Relaxed structures from a DFT study of the gas-phase insertion ScCl3 + SiCl2 → Sc(SiCl3)Cl2

They can include metastable forms and fragments. Learned potentials proposed many of the starting structures.

A free molecule (5 Cl, 1 Sc and 1 Si atoms, singlet), relaxed in ωB97X-D3(BJ):
7
pbc="F F F"
Sc -1.162 0.532 -0.612
Cl -3.078 0.405 0.598
Cl -1.156 0.603 -2.881
Cl 1.096 -1.255 2.399
Si 0.868 -0.757 0.436
Cl 0.76 1.563 0.51
Cl 2.672 -1.091 -0.449

The reactants' complex (5 Cl, 1 Sc and 1 Si atoms, singlet), relaxed in ωB97X-D3(BJ):
7
pbc="F F F"
Sc -0.995 0.186 0.339
Cl -2.273 0.42 2.19
Cl -2.115 0.405 -1.616
Cl 1.052 1.485 0.603
Cl 0.438 -1.771 0.592
Si 2.252 -0.425 -0.061
Cl 1.642 -0.302 -2.047
